Relaxed point defects in Ag2ZrTeO6 (R3)

Each is one defect in a periodic cell, named by the atoms that it adds and removes. Nearby atoms may have rearranged, and its site needn't be the most stable one. Unless it was free, the lattice is the bulk crystal's, which may come from another functional.

One O vacancy (Ag14O41Te7Zr7), relaxed in HSE06:
69
Lattice="2.7319 7.8863 -5.4941 -5.4638 6.3091 5.4941 5.4638 15.7726 5.4941" pbc="T T T"
Zr 2.503 7.884 -3.178
O 1.567 9.154 -1.749
O -0.589 10.982 -1.613
O 1.734 12.931 -1.639
O 4.323 14.004 -1.623
Ag 0.024 6.308 -0.566
Ag 2.742 10.968 -0.618
Ag 5.448 15.837 -0.558
Ag 0.08 12.712 0.522
Ag 0.071 3.119 0.602
Ag 2.614 17.308 0.608
O 1.157 10.878 1.626
O -2.059 12.468 1.631
O 3.981 15.673 1.645
O 3.299 21.917 1.632
O 6.161 23.942 1.554
O 0.932 5.017 1.719
O -1.524 6.135 1.654
O 0.648 7.729 1.656
O -1.845 9.788 1.698
O 3.396 12.436 1.668
O 1.022 14.538 1.651
O -1.668 15.498 1.68
O 3.657 19.224 1.69
O 1.166 20.279 1.696
O 6.64 20.427 1.711
O 0.55 17.101 1.822
Zr -2.705 4.734 2.625
Zr -0.014 9.458 2.595
Zr 2.799 14.221 2.566
Zr 2.667 23.648 2.618
Zr 5.493 18.966 2.653
Te 0.008 6.315 2.827
Te 2.694 11.041 2.795
Te -2.708 11.093 2.839
Zr -0.02 18.876 2.765
Te 2.721 20.499 2.831
Te 5.374 25.249 2.829
Te 0.046 15.678 3.028
O -3.797 6.097 3.835
O -0.613 7.829 3.825
O 1.664 9.81 3.844
O -1.104 10.843 3.848
O 2.104 12.564 3.804
O -3.234 12.67 3.822
O 4.552 14.512 3.802
O 4.337 20.298 3.843
O 1.542 24.967 3.847
O -3.727 9.867 3.896
O 1.814 15.496 3.911
O 4.955 17.306 3.867
O 1.751 19.251 3.895
O 2.14 22.01 3.856
O 4.409 23.962 3.861
O -0.491 17.372 4.088
Ag 2.792 17.4 4.909
Ag 2.692 26.797 4.923
Ag -2.73 7.91 5.047
Ag 0.081 12.456 5.021
Ag 2.612 14.081 5.871
Ag -2.738 14.059 5.977
Ag 0.025 18.984 6.008
Ag 2.757 23.646 5.995
O 0.976 20.865 7.134
O -1.882 16.027 7.16
O 1.069 17.244 7.228
O 3.333 18.748 7.162
O 0.701 23.567 7.176
Te 0.067 22.118 8.305
